Relaxed point defects in Cu2HgGeTeSe3 (Cm)

Each is one defect in a periodic cell, named by the atoms that it adds and removes. Nearby atoms may have rearranged, and its site needn't be the most stable one. Unless it was free, the lattice is the bulk crystal's, which may come from another functional.

Ge in place of one Cu atom (Cu11Ge7Hg6Se18Te6, charge +3), loosely relaxed in r2SCAN+rVV10:
48
Lattice="4.0855 -8.2805 -5.6118 4.2225 -8.2805 5.6124 -8.308 -8.2805 -0.0006" pbc="T T T"
Se -2.13 -14.345 -4.382
Se 2.019 -10.2 -4.403
Hg 2.029 -12.438 -2.895
Ge -2.237 -12.338 -2.885
Ge 1.948 -8.365 -2.871
Hg -2.146 -16.712 -2.833
Te -0.161 -20.574 -1.35
Se 0.083 -16.595 -1.387
Se 4.229 -12.448 -1.353
Se 0.088 -8.293 -1.371
Se -4.06 -12.465 -1.345
Te -0.209 -12.452 -1.287
Te -4.349 -8.319 -1.265
Te -0.217 -4.134 -1.269
Te 3.918 -16.592 -1.234
Te 3.944 -8.276 -1.246
Ge -0.028 -22.858 -0.044
Cu 4.199 -18.79 -0.004
Cu 0.077 -14.639 -0.011
Cu -4.135 -14.391 0.049
Cu 4.208 -14.397 -0.002
Cu -4.1 -10.506 -0.005
Cu 4.18 -10.482 -0.024
Cu 0.014 -10.255 0.004
Cu 0.012 -6.336 -0.002
Cu -4.144 -6.135 -0.029
Cu 0.066 -18.463 0.109
Cu 0.014 -1.966 0.062
Se 2.147 -18.77 1.211
Se -2.073 -18.396 1.172
Se -2.023 -14.623 1.16
Se 2.133 -14.31 1.198
Se -6.179 -10.56 1.175
Se 2.114 -10.526 1.168
Se -2.057 -10.167 1.193
Se -2.07 -6.37 1.187
Se 2.092 -6.059 1.197
Se 6.22 -14.595 1.311
Hg -1.897 -12.407 2.635
Hg 1.909 -8.307 2.611
Ge -2.074 -16.494 2.661
Hg 2.098 -16.507 2.717
Ge 2.013 -12.41 2.68
Ge -2.144 -8.268 2.688
Ge 1.915 -4.172 2.663
Hg -2.024 -20.43 2.852
Se -4.041 -16.631 4.221
Se 0.181 -12.451 4.249

Ge in place of one Cu atom (Cu11Ge7Hg6Se18Te6, charge +1), relaxed in r2SCAN+rVV10:
48
Lattice="4.0855 -8.2805 -5.6118 4.2225 -8.2805 5.6124 -8.308 -8.2805 -0.0006" pbc="T T T"
Se 2.078 -10.133 -4.431
Se -1.88 -14.15 -4.305
Hg -2.119 -16.454 -2.899
Hg 1.995 -12.378 -2.94
Ge -2.121 -12.273 -2.858
Ge 1.849 -8.285 -2.884
Se 0.077 -16.644 -1.361
Se -4.02 -12.419 -1.38
Se 4.209 -12.419 -1.397
Te 3.933 -16.555 -1.282
Se 0.039 -8.373 -1.321
Te 3.927 -8.249 -1.319
Te -0.224 -20.865 -1.193
Te -0.15 -12.411 -1.207
Te -4.43 -8.259 -1.23
Te -0.229 -4.185 -1.24
Cu 4.014 -14.356 -0.052
Cu 4.251 -10.443 -0.069
Cu 4.248 -18.73 -0.005
Cu 0.129 -18.604 0.017
Cu 0.008 -14.658 -0.046
Cu -4.074 -14.377 -0.017
Cu -4.108 -10.471 -0.008
Cu 0.054 -6.393 -0.024
Cu -3.983 -6.054 -0.017
Cu 0.106 -1.974 0.037
Cu 0.017 -10.271 0.12
Ge -0.03 -23.326 0.202
Se -1.987 -18.441 1.11
Se 2.169 -10.534 1.14
Se 2.137 -5.972 1.125
Se 2.191 -18.704 1.218
Se -2.035 -14.633 1.188
Se 2.019 -14.309 1.224
Se -2.076 -10.207 1.248
Se -1.979 -6.384 1.222
Se -6.145 -10.488 1.26
Se 5.95 -14.563 1.356
Hg 1.847 -8.235 2.469
Ge -2.13 -16.564 2.62
Ge 2.014 -12.385 2.681
Ge -2.171 -8.284 2.708
Ge 1.979 -4.153 2.708
Hg -2.041 -20.457 2.843
Hg 2.052 -16.49 2.772
Hg -2.053 -12.436 2.767
Se 4.176 -8.596 3.896
Se 0.18 -12.396 4.233

Ge in place of one Cu atom (Cu11Ge7Hg6Se18Te6, charge +2, atomic moments summing to 0.7 μB), relaxed in r2SCAN+rVV10:
48
Lattice="4.0855 -8.2805 -5.6118 4.2225 -8.2805 5.6124 -8.308 -8.2805 -0.0006" pbc="T T T"
Se 2.034 -10.165 -4.42
Se -1.989 -14.266 -4.299
Hg -2.138 -16.622 -2.852
Hg 2.011 -12.409 -2.919
Ge -2.176 -12.312 -2.858
Ge 1.915 -8.323 -2.879
Se 0.087 -16.585 -1.382
Se 4.222 -12.441 -1.386
Se 0.069 -8.33 -1.361
Te -0.194 -20.631 -1.31
Se -4.036 -12.45 -1.348
Te -4.385 -8.304 -1.253
Te 3.934 -8.277 -1.263
Te -0.221 -4.181 -1.262
Te 3.931 -16.583 -1.249
Te -0.177 -12.429 -1.235
Ge -0.019 -22.995 0.026
Cu 4.209 -18.781 -0.004
Cu 0.046 -14.641 -0.004
Cu -4.123 -14.392 0.03
Cu 4.156 -14.383 -0.026
Cu -4.102 -10.493 -0.001
Cu 4.196 -10.488 -0.04
Cu 0.012 -10.249 0.05
Cu 0.036 -6.379 -0.007
Cu -4.082 -6.121 -0.009
Cu 0.026 -1.988 0.025
Cu 0.083 -18.474 0.073
Se -2.043 -18.423 1.143
Se 2.154 -18.752 1.213
Se -2.037 -14.633 1.175
Se 2.099 -14.317 1.198
Se -6.186 -10.517 1.183
Se 2.127 -10.538 1.16
Se -2.065 -10.175 1.218
Se -2.022 -6.372 1.201
Se 2.104 -6.023 1.173
Se 6.096 -14.568 1.356
Ge -2.099 -16.535 2.64
Hg 1.898 -8.285 2.561
Hg 2.078 -16.506 2.733
Hg -1.964 -12.422 2.686
Ge 2.011 -12.413 2.681
Ge -2.146 -8.266 2.697
Ge 1.939 -4.143 2.662
Hg -2.019 -20.428 2.866
Se 4.236 -8.479 4.052
Se 0.176 -12.447 4.245

Ge in place of one Hg atom (Cu12Ge7Hg5Se18Te6, charge +2), relaxed in r2SCAN+rVV10:
48
Lattice="4.0855 -8.2805 -5.6118 4.2225 -8.2805 5.6124 -8.308 -8.2805 -0.0006" pbc="T T T"
Se 2.003 -10.176 -4.426
Se -2.124 -14.422 -4.322
Ge 1.968 -8.274 -2.958
Ge -2.037 -16.565 -2.941
Ge -2.253 -12.379 -2.869
Hg 2.036 -12.411 -2.916
Se -0.026 -16.572 -1.427
Se 4.23 -12.446 -1.358
Se 0.16 -8.323 -1.374
Te 4.102 -8.276 -1.355
Te 3.872 -16.544 -1.295
Se -4.103 -12.437 -1.331
Te -0.201 -12.419 -1.288
Te -4.351 -8.282 -1.277
Te -0.2 -4.156 -1.255
Te -0.18 -20.728 -1.232
Cu 0.058 -22.943 0.04
Cu 4.158 -18.732 -0.039
Cu -0.017 -18.504 0.003
Cu 0.01 -14.614 -0.024
Cu -4.124 -14.404 0.036
Cu 4.163 -14.388 0.031
Cu -4.163 -10.46 0.022
Cu 4.163 -10.449 -0.013
Cu 0.023 -10.258 0.009
Cu 0.068 -6.362 -0.032
Cu -4.152 -6.106 0.042
Cu 0.03 -1.975 0.06
Se 2.085 -18.807 1.174
Se -2.076 -18.444 1.217
Se -2.042 -14.643 1.22
Se 6.26 -14.643 1.194
Se 2.079 -14.328 1.201
Se 2.094 -10.498 1.203
Se -2.062 -10.188 1.183
Se -2.025 -6.358 1.158
Se 2.096 -6.055 1.213
Se -6.203 -10.445 1.281
Ge -2.165 -8.263 2.614
Hg 2.141 -16.552 2.742
Ge -2.155 -16.545 2.71
Hg -2.045 -12.391 2.728
Ge 2.004 -12.413 2.696
Hg 6.239 -12.396 2.708
Hg 2.099 -8.291 2.762
Ge 2.013 -4.186 2.754
Se -3.997 -16.6 4.257
Se 0.158 -12.439 4.252

Ge in place of one Hg atom (Cu12Ge7Hg5Se18Te6, charge +1, atomic moments summing to 0.8 μB), relaxed in r2SCAN+rVV10:
48
Lattice="4.0855 -8.2805 -5.6118 4.2225 -8.2805 5.6124 -8.308 -8.2805 -0.0006" pbc="T T T"
Se 2.004 -10.171 -4.41
Se -2.15 -14.267 -4.348
Ge -1.987 -16.558 -3.076
Hg 2.042 -12.408 -2.902
Ge -2.249 -12.319 -2.892
Ge 1.992 -8.27 -2.933
Se -0.014 -16.572 -1.396
Se 4.242 -12.463 -1.365
Se 0.162 -8.327 -1.366
Te 4.136 -8.282 -1.39
Te -0.196 -20.728 -1.258
Te 3.909 -16.551 -1.291
Se -4.084 -12.431 -1.34
Te -0.21 -12.403 -1.288
Te -0.207 -4.161 -1.257
Te -4.368 -8.284 -1.242
Cu 0.041 -22.924 0.02
Cu 4.153 -18.732 -0.005
Cu -0.048 -18.518 0.009
Cu 0.004 -14.603 -0.024
Cu -4.09 -14.42 0.004
Cu 4.162 -14.393 0.038
Cu -4.178 -10.479 0.04
Cu 4.172 -10.45 -0.037
Cu 0.014 -10.255 0.034
Cu 0.041 -6.368 -0.024
Cu -4.154 -6.094 0.056
Cu 0.015 -1.983 0.051
Se 2.065 -18.735 1.189
Se -2.094 -18.453 1.229
Se -2.035 -14.64 1.231
Se 6.258 -14.645 1.2
Se 2.07 -14.32 1.202
Se 2.107 -10.519 1.195
Se -2.078 -10.177 1.2
Se -2.038 -6.365 1.185
Se 2.114 -6.115 1.174
Se -6.236 -10.588 1.266
Ge -2.153 -16.547 2.719
Hg -2.032 -12.384 2.74
Ge 2.007 -12.413 2.696
Hg 6.25 -12.408 2.726
Ge -2.171 -8.265 2.665
Hg 2.113 -8.305 2.735
Ge 2.011 -4.252 2.718
Hg 2.127 -16.516 2.766
Se -3.994 -16.602 4.274
Se 0.167 -12.429 4.261

Hg in place of one Cu atom (Cu23Ge12Hg13Se36Te12, charge +1), relaxed in r2SCAN+rVV10:
96
Lattice="-12.5305 0 -5.6129 -0.1371 8.2805 -11.2242 -0.1371 -8.2805 -11.2242" pbc="T T T"
Hg -10.684 -0.122 -25.277
Se -8.475 0.005 -23.801
Te -4.633 0.001 -23.723
Cu -12.723 -2.181 -22.457
Cu -8.567 -1.953 -22.451
Cu -8.575 1.962 -22.45
Cu -12.731 2.184 -22.429
Se -6.5 -2.25 -21.257
Se -10.655 -1.881 -21.266
Se -10.659 1.896 -21.257
Se -6.537 2.244 -21.226
Hg -10.513 -4.156 -19.828
Ge -10.728 0.006 -19.755
Hg -10.627 4.135 -19.751
Hg -6.483 -0.02 -19.748
Ge -2.448 -0.031 -19.714
Se -8.4 -4.14 -18.205
Se -12.582 0.024 -18.222
Se -4.297 -0.011 -18.192
Se -8.435 4.139 -18.212
Te -4.55 -4.136 -18.112
Te -8.721 0.006 -18.112
Te -0.417 0.012 -18.101
Te -4.585 4.137 -18.094
Hg -12.642 -6.318 -16.921
Cu -8.417 -6.087 -16.839
Cu -8.491 -2.182 -16.849
Cu -4.357 -1.958 -16.833
Cu -12.623 -1.852 -16.751
Cu -4.347 1.949 -16.837
Cu -12.653 1.955 -16.836
Cu -8.503 2.187 -16.841
Cu -8.49 6.091 -16.849
Cu -12.66 6.263 -16.769
Se -2.288 -2.233 -15.659
Se -6.378 -6.385 -15.63
Se -10.558 -2.23 -15.623
Se -6.435 -1.899 -15.631
Se -6.435 1.893 -15.646
Se -10.585 2.248 -15.64
Se -2.287 2.247 -15.634
Se -10.571 6.018 -15.641
Se -6.431 6.389 -15.633
Se -10.398 -6.057 -15.481
Ge -2.386 -4.118 -14.163
Ge -10.624 -4.094 -14.092
Hg -6.4 -4.142 -14.146
Hg -10.544 0.026 -14.119
Ge -6.503 0.004 -14.144
Hg -2.253 0.002 -14.142
Ge -10.655 4.129 -14.131
Hg -6.401 4.133 -14.145
Ge -2.359 4.139 -14.135
Se -12.49 -4.149 -12.579
Se -4.203 -4.141 -12.592
Te -0.296 -3.902 -12.635
Se -8.344 0.002 -12.6
Se -12.504 4.145 -12.594
Se -4.206 4.142 -12.599
Te -8.608 -4.121 -12.475
Te -4.49 0.005 -12.506
Te -8.639 4.148 -12.501
Te -0.338 4.125 -12.506
Cu -4.357 -6.092 -11.24
Cu -12.568 -2.186 -11.23
Cu -4.272 -2.183 -11.24
Cu -8.38 -1.937 -11.22
Cu -8.415 1.956 -11.239
Cu -12.579 2.188 -11.24
Cu -4.281 2.187 -11.233
Cu -4.278 6.094 -11.233
Se -10.512 1.882 -10.052
Se -6.335 -2.231 -10.013
Se -10.479 -1.908 -10.05
Se -2.213 -1.863 -10.023
Se -2.212 1.904 -10.036
Se -6.361 2.244 -10.026
Se -2.224 6.38 -10.012
Se -2.388 -6.342 -9.885
Ge -10.547 -0.023 -8.565
Ge -6.447 -4.131 -8.522
Hg -6.33 0.013 -8.514
Ge -2.281 0.029 -8.519
Ge -6.421 4.14 -8.531
Hg -2.17 4.122 -8.513
Hg -2.18 -4.008 -8.433
Se -12.48 -0.233 -7.142
Se -4.127 -0.005 -6.983
Te -8.576 0.008 -6.873
Te -0.265 0.001 -6.883
Cu -4.214 -1.956 -5.615
Cu -4.179 1.95 -5.629
Se -2.136 -2.273 -4.447
Se -2.12 2.261 -4.422
Hg -2.242 -0.012 -3.024
Ge -6.37 -0.001 -2.912

Cu in place of one Hg atom (Cu25Ge12Hg11Se36Te12, charge -1), relaxed in r2SCAN+rVV10:
96
Lattice="-12.5305 0 -5.6129 -0.1371 8.2805 -11.2242 -0.1371 -8.2805 -11.2242" pbc="T T T"
Cu -10.615 -0.003 -25.379
Ge -6.726 -0.002 -25.329
Te -12.71 0.015 -23.877
Se -8.672 -0.011 -23.928
Te -4.677 0.006 -23.712
Cu -12.709 -2.109 -22.489
Cu -8.582 -1.911 -22.479
Cu -8.58 1.895 -22.493
Cu -12.713 2.12 -22.474
Se -6.52 -2.235 -21.253
Se -10.654 -1.891 -21.231
Se -10.65 1.882 -21.241
Se -6.527 2.226 -21.24
Hg -10.615 -4.137 -19.731
Ge -10.721 -0.002 -19.725
Hg -6.414 -0.009 -19.709
Ge -2.325 0.004 -19.709
Hg -10.616 4.117 -19.738
Se -8.427 -4.171 -18.172
Se -12.571 -0.012 -18.178
Se -4.209 -0.003 -18.191
Se -8.429 4.164 -18.175
Te -4.562 -4.139 -18.117
Te -8.696 -0.001 -18.092
Te -4.56 4.148 -18.119
Cu -12.586 -6.352 -16.773
Cu -8.55 -6.114 -16.771
Cu -8.504 -2.197 -16.826
Cu -12.663 -1.977 -16.815
Cu -4.343 -1.96 -16.83
Cu -12.653 1.964 -16.841
Cu -4.331 1.96 -16.838
Cu -8.507 2.192 -16.83
Cu -8.541 6.111 -16.784
Cu -12.594 6.344 -16.767
Se -6.445 -6.4 -15.63
Se -10.589 -2.295 -15.624
Se -2.257 -2.241 -15.648
Se -6.431 -1.905 -15.62
Se -6.427 1.897 -15.638
Se -2.257 2.237 -15.635
Se -10.59 2.289 -15.619
Se -6.442 6.392 -15.621
Se -10.576 -6.222 -15.486
Se -10.571 6.222 -15.5
Hg -10.554 -0.009 -14.182
Ge -10.659 -4.223 -14.14
Hg -6.407 -4.167 -14.123
Ge -2.331 -4.135 -14.127
Ge -6.506 0.002 -14.139
Hg -2.229 -0.011 -14.139
Hg -6.411 4.142 -14.127
Ge -2.333 4.139 -14.128
Ge -10.657 4.226 -14.145
Se -12.498 -4.167 -12.58
Se -4.193 -4.149 -12.592
Se -8.364 -0.004 -12.608
Se -4.196 4.142 -12.593
Se -12.498 4.162 -12.579
Te -8.65 -4.155 -12.488
Te -0.32 -4.172 -12.467
Te -4.484 0.004 -12.503
Te -8.65 4.154 -12.492
Te -0.32 4.174 -12.471
Cu -4.29 -6.098 -11.199
Cu -12.583 -2.19 -11.239
Cu -4.275 -2.187 -11.233
Cu -8.44 -1.956 -11.233
Cu -8.434 1.954 -11.239
Cu -12.588 2.185 -11.234
Cu -4.282 2.187 -11.225
Cu -4.281 6.099 -11.216
Se -2.202 -6.406 -10.026
Se -6.368 -2.255 -10.034
Se -10.522 -1.9 -10.015
Se -2.219 -1.909 -9.999
Se -10.519 1.896 -10.026
Se -2.213 1.902 -10.019
Se -6.37 2.247 -10.019
Se -2.203 6.403 -10.013
Hg -2.153 -4.189 -8.512
Ge -6.457 -4.148 -8.52
Ge -10.6 0.002 -8.517
Hg -6.333 -0.014 -8.528
Ge -2.29 0.002 -8.522
Ge -6.458 4.147 -8.52
Hg -2.158 4.166 -8.516
Se -12.452 -0.006 -6.977
Se -4.138 -0.001 -6.974
Te -8.571 0.006 -6.887
Te -0.257 0.001 -6.899
Cu -4.218 -1.957 -5.601
Cu -4.216 1.958 -5.604
Se -2.139 -2.247 -4.414
Se -2.141 2.243 -4.4
Hg -2.147 -0.005 -2.882
